Relaxed structures from a DFT study of an N vacancy near the interface of Si3N4 on Si(001)

They can include metastable forms and reference structures, such as a clean host or a free molecule. Learned potentials proposed many of the starting structures, and made any amorphous part.

A periodic cell (H18N71Si163, charge +1), relaxed in HSE06:
252
Lattice="11.5491 0 0 0 11.5491 0 0.5542 0.4135 28.1478" pbc="T T T"
N 6.839 3.582 0.004
N 11.291 5.144 0.025
Si 6.531 8.97 0.005
N 6.445 10.673 0.021
N 4.15 0.241 0.546
N 4.046 4.04 0.508
H 0.13 5.964 0.481
Si 9.703 0.465 0.821
Si 9.887 4.608 0.995
Si 9.693 8.5 0.961
Si 2.519 0.126 1.167
Si 2.422 3.905 1.211
Si 5.651 3.866 1.227
Si 2.829 7.893 1.363
Si 5.639 11.455 1.404
Si 5.215 7.891 1.558
Si 9.936 2.413 2.224
Si 9.757 6.443 2.386
Si 2.181 2.024 2.55
Si 2.167 5.921 2.497
Si 5.896 5.873 2.527
Si 9.644 10.231 2.486
Si 5.973 1.97 2.564
Si 2.163 9.813 2.57
Si 5.741 9.732 2.927
Si 8.009 2.206 3.728
Si 0.157 6.149 3.747
Si 0.176 2.216 3.777
Si 7.874 6.116 3.797
Si 0.105 9.956 3.778
Si 4.065 2.019 3.967
Si 4.016 5.9 3.961
Si 7.837 9.908 3.963
Si 3.851 9.84 4.206
Si 7.918 4.129 5.119
Si 0.169 4.17 5.112
Si 0.159 0.298 5.194
Si 7.888 0.329 5.234
Si 0.157 8.013 5.173
Si 4.028 3.987 5.284
Si 7.855 7.953 5.261
Si 3.964 7.822 5.35
Si 3.981 0.234 5.457
Si 9.816 4.112 6.521
Si 9.805 0.242 6.606
Si 2.053 4.086 6.56
Si 6.003 4.078 6.553
Si 2.022 7.913 6.628
Si 5.938 7.921 6.624
Si 9.803 7.928 6.578
Si 2.006 0.262 6.685
Si 5.989 0.263 6.666
Si 9.806 2.205 7.925
Si 9.806 6.001 7.941
Si 2.032 2.207 7.987
Si 5.971 2.203 7.984
Si 2.051 5.984 7.959
Si 5.956 5.984 7.951
Si 2.062 9.83 7.984
Si 5.963 9.838 7.981
Si 9.799 9.834 7.967
Si 4.002 2.196 9.297
Si 7.903 2.195 9.322
Si 4.004 5.997 9.287
Si 7.876 5.99 9.31
Si 11.708 5.974 9.338
Si 4.013 9.821 9.314
Si 7.874 9.8 9.348
Si 11.683 2.194 9.354
Si 11.712 9.794 9.361
Si 4.012 0.228 10.603
Si 7.887 0.232 10.616
Si 11.713 0.219 10.635
Si 3.996 4.108 10.683
Si 7.875 4.107 10.718
Si 11.714 4.101 10.745
Si 4.011 7.883 10.7
Si 7.861 7.861 10.734
Si 11.723 7.856 10.747
Si 5.945 0.253 11.931
Si 2.101 0.234 11.964
Si 5.911 4.11 12.047
Si 9.796 11.703 11.974
Si 2.109 4.105 12.099
Si 9.794 4.1 12.092
Si 9.789 7.81 12.103
Si 2.116 7.855 12.123
Si 5.913 7.854 12.104
Si 9.806 2.086 13.272
Si 5.882 2.151 13.322
Si 2.071 9.877 13.331
Si 5.974 9.893 13.28
Si 2.144 2.127 13.359
Si 9.792 9.78 13.353
Si 2.14 5.95 13.603
Si 5.881 5.931 13.563
Si 9.799 5.941 13.593
Si 7.857 2.036 14.536
Si 11.726 2.033 14.599
Si 4.044 10.028 14.576
Si 7.862 9.749 14.678
Si 11.705 9.784 14.711
Si 4.025 2.197 14.796
Si 7.812 5.856 14.924
Si 11.76 5.93 14.986
Si 4.026 5.925 15.116
Si 7.856 11.728 15.923
Si 4.121 8.217 15.97
Si 11.646 11.726 16.019
Si 4.016 0.28 16.132
Si 7.878 3.75 16.089
Si 11.72 3.794 16.105
Si 7.771 7.876 16.147
Si 11.84 7.98 16.24
Si 4.003 3.799 16.578
H 9.62 9.803 17.143
Si 9.692 0.671 17.286
Si 9.806 3.141 17.294
Si 9.745 8.309 17.3
Si 2.358 8.66 17.393
Si 6.037 11.696 17.384
Si 1.994 11.768 17.402
Si 5.903 8.527 17.465
Si 6.186 3.207 17.65
Si 1.814 3.285 17.729
N 6.084 10.129 18.174
N 2.114 10.221 18.256
N 6.298 1.542 18.454
N 1.629 1.622 18.481
N 2.771 7.413 18.551
N 5.646 7.371 18.74
H 6.387 6.682 18.823
N 9.822 3.955 18.899
H 11.586 7.17 18.887
H 6.826 10.09 18.88
N 6.672 4.306 18.965
N 1.345 4.484 18.95
N 4.031 5.074 19.441
Si 4.179 6.81 19.409
N 11.145 9.854 19.44
Si 9.947 11.123 19.397
Si 1.358 7.305 19.536
Si 9.84 8.679 19.61
Si 8.243 4.027 19.696
Si 11.349 4.205 19.776
Si 1.256 10.111 19.783
Si 0.798 1.342 20.045
N 8.773 10.039 20.124
N 10.691 0.836 20.231
Si 6.431 1.673 20.207
Si 5.386 4.278 20.192
Si 2.484 4.859 20.259
H 10.07 1.615 20.419
N 7.842 2.584 20.642
N 1.635 8.697 20.569
N 5.109 2.679 20.689
N 0.542 2.892 20.694
N 1.744 6.29 20.807
H 4.026 10.18 20.847
N 1.609 11.503 20.783
N 9.311 7.719 20.984
H 6.126 8.636 21.023
N 8.41 5 21.118
N 4.157 7.134 21.189
N 10.968 5.034 21.279
N 6 0.54 21.488
Si 2.573 7.662 21.531
H 6.543 5.738 21.626
Si 8.354 9.164 21.578
N 5.79 5.066 21.677
Si 9.611 6.11 21.689
N 6.63 9.193 21.71
N 3.101 4.346 21.819
N 4.013 10.351 21.852
Si 8.339 3.537 22.022
Si 4.887 1.763 22.128
Si 11.282 3.477 22.071
Si 4.292 5.667 22.212
Si 2.67 11.416 22.179
Si 5.717 10.549 22.256
N 3.177 1.523 22.37
N 9.833 2.732 22.398
H 11.629 8.678 22.481
H 10.908 11.555 22.672
Si 2.518 3.072 22.829
N 2.415 7.917 23.141
N 11.314 7.919 23.071
N 8.935 9.473 23.224
N 0.85 3.101 23.27
N 9.308 6.376 23.422
N 8.065 3.757 23.747
N 2.063 10.687 23.697
N 10.826 11.451 23.682
N 8.257 0.931 23.847
N 5.472 2.029 23.773
Si 9.809 8.04 23.82
Si 9.191 2.38 23.931
N 4.227 5.88 23.928
Si 1.084 7.344 23.973
N 6.064 10.815 23.974
Si 9.187 11.02 24.129
H 4.467 7.877 24.228
N 1.309 5.711 24.266
Si 2.671 9.147 24.279
Si 6.615 0.878 24.394
N 3.102 3.465 24.382
Si 8.466 5.273 24.506
Si 0.721 11.364 24.581
N 4.317 8.788 24.651
Si 2.84 5.13 24.779
H 0.58 5.252 24.793
Si 0.553 2.697 24.893
N 7.093 6.227 24.907
Si 4.529 2.787 25.027
Si 5.527 5.597 25.01
N 10.39 2.501 25.1
N 1.399 1.278 25.21
Si 5.559 9.754 25.242
N 1.402 8.396 25.329
N 10.079 8.366 25.548
N 5.28 4.098 25.801
N 8.805 10.81 25.817
N 9.25 4.85 26.028
N 6.621 1.032 26.133
N 11.846 10.686 26.058
Si 11.641 9 26.235
N 4.003 1.674 26.269
N 0.599 3.737 26.281
N 6.969 8.831 26.263
Si 8.809 9.209 26.341
Si 10.398 3.63 26.367
Si 6.792 7.057 26.423
Si 2.467 1.102 26.454
N 2.875 5.225 26.515
N 5.217 6.499 26.536
N 4.714 10.582 26.456
Si 5.172 0.578 27.02
Si 8.022 11.926 26.984
Si 4.502 5.042 27.076
H 4.195 9.973 27.075
Si 1.557 4.62 27.44
H 10.123 3.207 27.734
Si 8.616 5.087 27.663
N 7.837 6.597 27.654
Si 11.916 11.062 27.75
N 9.04 1.274 27.895
N 2.022 11.864 27.864
N 11.562 9.275 27.988
H 7.682 3.018 28.085
H 8.393 7.328 28.078
H 2.99 8.39 28.073
N 8.813 9.053 28.059

A periodic cell (H18N71Si163, net moment 1 μB), relaxed in HSE06:
252
Lattice="11.5491 0 0 0 11.5491 0 0.5542 0.4135 28.1478" pbc="T T T"
H 7.245 2.561 0.019
Si 6.564 8.943 0.025
N 6.916 3.532 0.058
N 6.525 10.628 0.098
N 11.549 4.499 0.262
N 4.15 0.242 0.545
N 4.133 4.037 0.545
H 0.458 5.361 0.536
Si 9.689 0.421 0.793
Si 9.733 8.456 0.947
Si 9.949 4.409 1.004
Si 2.517 0.129 1.172
Si 5.728 3.837 1.262
Si 2.593 3.96 1.384
Si 2.873 7.908 1.382
Si 5.631 11.425 1.387
Si 5.251 7.871 1.582
Si 9.887 2.308 2.265
Si 9.846 6.348 2.311
Si 5.948 5.856 2.549
Si 9.642 10.185 2.479
Si 5.979 1.924 2.585
Si 2.214 2.014 2.584
Si 2.243 5.973 2.567
Si 2.181 9.82 2.588
Si 5.741 9.724 2.941
Si 7.998 2.148 3.771
Si 0.181 2.198 3.774
Si 0.191 6.125 3.754
Si 7.956 6.077 3.767
Si 0.109 9.935 3.776
Si 4.088 2.005 4.002
Si 4.089 5.901 4.011
Si 7.846 9.88 3.965
Si 3.863 9.825 4.228
Si 0.185 4.147 5.115
Si 7.939 4.103 5.12
Si 0.173 0.279 5.195
Si 7.891 7.915 5.244
Si 0.175 7.996 5.174
Si 7.898 0.283 5.263
Si 4.054 3.974 5.309
Si 3.999 7.821 5.387
Si 3.999 0.214 5.484
Si 9.833 4.095 6.526
Si 9.824 0.223 6.617
Si 2.067 4.068 6.567
Si 6.03 4.065 6.567
Si 2.036 7.895 6.635
Si 5.981 7.902 6.633
Si 9.824 7.914 6.582
Si 2.016 0.244 6.693
Si 6.005 0.236 6.692
Si 9.821 2.19 7.931
Si 9.818 5.987 7.944
Si 2.043 2.191 7.993
Si 5.99 2.188 7.994
Si 2.059 5.968 7.965
Si 5.973 5.97 7.962
Si 2.072 9.813 7.99
Si 5.988 9.813 7.996
Si 9.816 9.817 7.976
Si 4.014 2.184 9.3
Si 7.919 2.185 9.331
Si 4.013 5.985 9.289
Si 7.89 5.98 9.318
Si 11.716 5.962 9.344
Si 4.026 9.802 9.316
Si 11.694 2.183 9.361
Si 7.895 9.789 9.361
Si 11.725 9.78 9.37
Si 4.022 0.213 10.6
Si 7.899 0.223 10.624
Si 11.72 0.207 10.64
Si 4.002 4.098 10.685
Si 7.885 4.099 10.725
Si 4.016 7.87 10.704
Si 7.872 7.851 10.743
Si 11.72 4.091 10.751
Si 11.73 7.844 10.755
Si 5.95 0.245 11.931
Si 2.11 0.225 11.964
Si 5.916 4.105 12.048
Si 9.804 11.696 11.982
Si 2.115 4.1 12.102
Si 9.8 4.095 12.099
Si 2.121 7.847 12.127
Si 5.918 7.847 12.105
Si 9.796 7.804 12.111
Si 5.88 2.145 13.318
Si 9.808 2.082 13.275
Si 2.074 9.871 13.332
Si 5.976 9.887 13.281
Si 2.147 2.12 13.356
Si 9.794 9.775 13.36
Si 2.142 5.945 13.606
Si 5.881 5.928 13.565
Si 9.801 5.938 13.599
Si 7.852 2.032 14.53
Si 11.729 2.032 14.597
Si 4.045 10.025 14.575
Si 7.86 9.746 14.682
Si 11.707 9.785 14.714
Si 4.024 2.199 14.794
Si 7.809 5.855 14.925
Si 11.761 5.932 14.989
Si 4.025 5.927 15.119
Si 7.849 11.729 15.921
Si 4.118 8.22 15.974
Si 11.642 11.729 16.018
Si 4.011 0.281 16.126
Si 7.859 3.747 16.08
Si 11.714 3.795 16.098
Si 7.767 7.874 16.151
Si 11.84 7.983 16.244
Si 3.991 3.805 16.574
H 9.616 9.806 17.124
Si 9.684 0.677 17.279
Si 9.79 3.149 17.277
Si 9.743 8.315 17.3
Si 2.356 8.674 17.397
Si 6.027 11.702 17.382
Si 1.99 11.78 17.398
Si 5.899 8.53 17.471
Si 6.164 3.214 17.646
Si 1.804 3.301 17.728
N 6.08 10.135 18.171
N 2.109 10.237 18.253
N 6.275 1.551 18.447
N 1.626 1.634 18.47
N 2.765 7.428 18.551
N 5.639 7.38 18.747
H 6.373 6.684 18.827
N 9.796 3.989 18.862
N 6.64 4.327 18.945
N 1.334 4.515 18.932
H 11.582 7.189 18.881
H 6.815 10.099 18.885
N 4.013 5.086 19.43
Si 4.169 6.82 19.417
N 11.138 9.869 19.424
Si 9.936 11.134 19.39
Si 1.35 7.325 19.537
Si 9.832 8.697 19.608
Si 8.219 4.056 19.665
Si 11.325 4.235 19.742
Si 1.247 10.132 19.784
Si 0.783 1.353 20.033
N 8.765 10.055 20.116
N 10.677 0.847 20.214
Si 6.412 1.683 20.206
Si 5.362 4.289 20.193
Si 2.466 4.882 20.256
H 10.058 1.624 20.415
N 7.817 2.615 20.607
N 0.494 2.911 20.635
N 1.63 8.718 20.558
N 5.098 2.69 20.693
N 1.731 6.315 20.809
H 4.012 10.222 20.85
N 1.596 11.521 20.784
N 9.308 7.743 20.977
H 6.141 8.657 21.005
N 8.385 5.04 21.077
N 10.942 5.052 21.248
N 4.144 7.141 21.192
N 5.987 0.544 21.482
Si 2.566 7.692 21.533
H 6.504 5.771 21.616
Si 8.357 9.188 21.587
N 5.768 5.082 21.673
Si 9.594 6.133 21.675
N 6.632 9.207 21.707
N 3.08 4.356 21.804
N 3.997 10.369 21.859
Si 11.242 3.48 22.022
Si 8.297 3.581 21.984
Si 4.879 1.767 22.138
Si 4.266 5.672 22.228
Si 2.657 11.441 22.2
N 3.167 1.544 22.345
Si 5.706 10.552 22.267
N 9.779 2.761 22.358
H 11.625 8.682 22.497
H 10.973 11.51 22.74
Si 2.502 3.08 22.82
N 11.318 7.904 23.067
N 2.41 7.993 23.13
N 0.818 3.059 23.188
N 8.96 9.495 23.221
N 9.275 6.393 23.405
N 7.997 3.784 23.696
N 2.077 10.762 23.74
N 8.218 0.91 23.831
N 5.45 1.999 23.787
Si 9.818 8.049 23.823
N 10.861 11.469 23.75
Si 9.098 2.383 23.876
N 4.209 5.889 23.943
Si 1.107 7.368 23.975
N 6.053 10.787 23.982
N 1.355 5.743 24.24
Si 9.21 11.04 24.154
H 4.427 7.878 24.27
Si 2.663 9.202 24.293
Si 6.587 0.846 24.418
N 3.105 3.473 24.352
Si 8.404 5.297 24.476
N 4.297 8.796 24.683
Si 0.774 11.466 24.684
Si 11.965 2.691 24.788
Si 2.833 5.114 24.81
H 0.633 5.258 24.777
N 7.052 6.26 24.898
N 10.265 2.482 25.044
Si 4.497 2.762 25.045
Si 5.504 5.593 25.02
N 1.406 8.423 25.328
Si 5.553 9.746 25.274
N 1.308 1.4 25.355
N 10.094 8.377 25.546
N 5.295 4.08 25.79
N 8.791 10.809 25.834
N 11.989 3.951 25.95
N 9.159 4.867 25.999
N 11.869 10.707 26.103
N 6.57 0.984 26.159
Si 10.33 3.673 26.248
Si 11.658 9.031 26.247
N 3.927 1.709 26.281
N 6.975 8.809 26.288
Si 8.815 9.201 26.343
Si 6.766 7.037 26.447
N 4.744 10.56 26.505
N 2.858 5.07 26.572
N 5.187 6.467 26.558
Si 2.26 1.717 26.769
Si 5.034 0.615 26.977
H 4.022 10.025 26.965
Si 7.987 11.915 27.009
Si 4.504 4.98 27.091
Si 1.586 4.066 27.253
H 10.191 3.172 27.617
Si 8.634 5.072 27.666
N 7.808 6.559 27.687
Si 11.979 11.093 27.778
N 9.012 1.288 27.901
N 1.996 11.957 27.94
N 11.602 9.272 28.006
H 8.383 7.306 28.066
H 3.008 8.35 28.102
N 8.845 8.994 28.056

A periodic cell (H18N71Si163, charge -1), relaxed in HSE06:
252
Lattice="11.5491 0 0 0 11.5491 0 0.5542 0.4135 28.1478" pbc="T T T"
H 7.224 2.553 0.012
N 6.879 3.519 0.038
Si 6.561 8.938 0.031
N 6.532 10.624 0.106
N 11.412 4.612 0.19
N 4.151 0.24 0.546
N 4.13 4.04 0.518
H 0.393 5.284 0.734
Si 9.699 0.433 0.792
Si 9.881 4.435 0.99
Si 9.73 8.454 0.95
Si 2.514 0.132 1.179
Si 5.695 3.831 1.246
Si 2.499 3.913 1.22
Si 2.855 7.875 1.397
Si 5.628 11.424 1.388
Si 5.24 7.863 1.584
Si 9.878 2.325 2.264
Si 9.817 6.352 2.324
Si 2.242 5.901 2.536
Si 9.643 10.191 2.476
Si 5.97 1.925 2.585
Si 2.231 2.035 2.572
Si 5.933 5.845 2.55
Si 2.185 9.809 2.583
Si 5.735 9.718 2.94
Si 0.197 6.119 3.736
Si 7.992 2.145 3.769
Si 0.191 2.196 3.758
Si 7.935 6.08 3.776
Si 0.112 9.931 3.772
Si 4.078 1.994 4.004
Si 4.064 5.893 4.002
Si 7.842 9.878 3.961
Si 3.858 9.817 4.231
Si 0.181 4.144 5.104
Si 7.933 4.1 5.12
Si 0.17 0.281 5.184
Si 7.879 7.917 5.249
Si 0.17 7.986 5.162
Si 7.891 0.281 5.262
Si 4.052 3.968 5.305
Si 3.993 7.808 5.384
Si 4 0.207 5.485
Si 9.832 4.091 6.52
Si 9.822 0.22 6.61
Si 2.063 4.065 6.56
Si 6.024 4.062 6.566
Si 2.03 7.891 6.629
Si 5.971 7.902 6.636
Si 9.821 7.91 6.576
Si 2.012 0.24 6.688
Si 6.001 0.228 6.695
Si 9.818 2.187 7.926
Si 9.815 5.983 7.939
Si 2.04 2.188 7.988
Si 5.987 2.184 7.992
Si 2.055 5.964 7.96
Si 5.97 5.966 7.962
Si 2.068 9.809 7.986
Si 5.984 9.81 8.002
Si 9.814 9.814 7.971
Si 4.01 2.182 9.297
Si 7.917 2.182 9.328
Si 4.01 5.983 9.287
Si 7.889 5.977 9.316
Si 11.714 5.96 9.341
Si 4.02 9.8 9.315
Si 11.691 2.18 9.357
Si 7.894 9.785 9.361
Si 11.722 9.778 9.368
Si 4.018 0.212 10.599
Si 7.898 0.22 10.622
Si 11.718 0.206 10.638
Si 4 4.095 10.683
Si 7.884 4.096 10.722
Si 11.718 4.088 10.748
Si 7.872 7.847 10.742
Si 4.013 7.868 10.703
Si 11.728 7.841 10.752
Si 5.949 0.243 11.929
Si 2.107 0.224 11.963
Si 5.915 4.103 12.046
Si 9.803 11.695 11.98
Si 2.114 4.098 12.1
Si 9.799 4.093 12.097
Si 2.119 7.845 12.127
Si 5.917 7.845 12.104
Si 9.795 7.801 12.111
Si 5.88 2.143 13.317
Si 9.808 2.08 13.274
Si 2.073 9.87 13.332
Si 5.976 9.886 13.279
Si 2.146 2.119 13.357
Si 9.794 9.773 13.358
Si 2.14 5.943 13.606
Si 5.881 5.926 13.564
Si 9.801 5.935 13.599
Si 7.852 2.031 14.53
Si 11.728 2.032 14.597
Si 4.045 10.026 14.574
Si 7.86 9.745 14.68
Si 11.707 9.784 14.713
Si 4.024 2.199 14.795
Si 7.81 5.852 14.925
Si 11.761 5.93 14.99
Si 4.025 5.925 15.119
Si 7.851 11.727 15.921
Si 4.118 8.22 15.972
Si 11.642 11.729 16.018
Si 4.013 0.281 16.127
Si 7.862 3.744 16.082
Si 11.715 3.793 16.1
Si 7.769 7.874 16.15
Si 11.839 7.983 16.243
Si 3.994 3.801 16.579
H 9.616 9.806 17.12
Si 9.685 0.676 17.282
Si 9.793 3.148 17.282
Si 9.743 8.316 17.302
Si 2.356 8.672 17.395
Si 6.031 11.701 17.383
Si 1.99 11.779 17.398
Si 5.9 8.528 17.467
Si 6.17 3.21 17.65
Si 1.805 3.297 17.73
N 6.082 10.132 18.169
N 2.11 10.236 18.249
N 6.283 1.547 18.448
N 1.626 1.631 18.471
N 2.766 7.424 18.542
N 5.638 7.375 18.738
H 6.376 6.684 18.827
N 9.8 3.985 18.866
N 6.647 4.323 18.946
N 1.334 4.51 18.932
H 11.586 7.189 18.875
H 6.81 10.096 18.889
N 4.015 5.082 19.419
Si 4.169 6.816 19.413
N 11.141 9.869 19.421
Si 9.938 11.133 19.394
Si 1.353 7.323 19.533
Si 9.833 8.697 19.612
Si 8.224 4.053 19.673
Si 11.328 4.229 19.751
Si 1.25 10.131 19.784
Si 0.788 1.352 20.04
N 8.767 10.055 20.119
N 10.681 0.847 20.214
Si 6.419 1.68 20.211
Si 5.363 4.285 20.19
Si 2.469 4.878 20.253
H 10.064 1.618 20.443
N 1.636 8.715 20.549
N 7.825 2.611 20.611
N 0.501 2.908 20.643
N 5.104 2.686 20.691
N 1.734 6.312 20.802
H 4.024 10.236 20.847
N 1.601 11.518 20.783
N 9.308 7.74 20.974
H 6.14 8.649 21.018
N 8.393 5.035 21.083
N 4.144 7.14 21.181
N 10.948 5.05 21.251
N 5.994 0.541 21.48
Si 2.568 7.69 21.533
H 6.515 5.765 21.612
Si 8.361 9.188 21.594
N 5.771 5.084 21.662
Si 9.602 6.132 21.681
N 6.636 9.206 21.709
N 3.087 4.352 21.792
N 4.004 10.37 21.857
Si 11.253 3.479 22.037
Si 8.31 3.575 21.994
Si 4.886 1.765 22.143
Si 4.271 5.67 22.223
Si 2.663 11.44 22.206
N 3.173 1.542 22.336
Si 5.711 10.552 22.275
N 9.79 2.754 22.363
H 11.633 8.718 22.537
H 10.974 11.524 22.748
Si 2.509 3.078 22.82
N 11.322 7.912 23.064
N 2.409 7.994 23.127
N 0.829 3.062 23.199
N 8.966 9.498 23.221
N 9.288 6.396 23.405
N 8.012 3.789 23.7
N 2.078 10.762 23.737
N 8.231 0.92 23.844
N 5.46 1.997 23.785
Si 9.825 8.053 23.828
N 10.866 11.471 23.758
Si 9.119 2.393 23.896
N 4.212 5.896 23.925
Si 1.109 7.363 23.976
N 6.063 10.79 23.984
N 1.349 5.737 24.228
Si 9.218 11.046 24.165
N 3.124 3.477 24.335
H 4.427 7.878 24.276
Si 2.662 9.202 24.294
Si 6.597 0.85 24.426
Si 8.414 5.302 24.483
N 4.301 8.805 24.672
Si 0.781 11.48 24.693
Si 11.996 2.72 24.822
Si 2.834 5.114 24.802
H 0.657 5.263 24.821
N 7.058 6.27 24.879
Si 4.505 2.766 25.047
Si 5.508 5.599 25.004
N 10.288 2.519 25.056
N 1.407 8.424 25.324
Si 5.556 9.748 25.278
N 1.322 1.404 25.354
N 10.097 8.381 25.547
N 5.315 4.087 25.77
N 8.797 10.81 25.839
N 12.031 3.967 25.993
N 9.166 4.887 26.004
N 11.876 10.707 26.105
N 6.574 0.979 26.164
N 3.933 1.708 26.273
Si 10.371 3.719 26.262
N 6.978 8.815 26.282
Si 11.663 9.032 26.254
Si 8.817 9.203 26.348
Si 6.765 7.045 26.431
N 2.878 5.093 26.533
N 5.19 6.48 26.532
N 4.748 10.559 26.509
Si 2.254 1.756 26.789
Si 5.028 0.619 26.977
H 4.02 10.029 26.965
Si 7.99 11.914 27.018
Si 4.506 4.992 27.07
Si 1.644 4.121 27.381
H 10.178 3.205 27.622
Si 8.597 5.063 27.664
N 7.783 6.559 27.683
Si 11.994 11.097 27.781
N 9.017 1.289 27.904
N 2.007 11.941 27.942
N 11.598 9.274 28.009
H 8.375 7.292 28.059
H 3.01 8.35 28.112
N 8.842 8.987 28.057
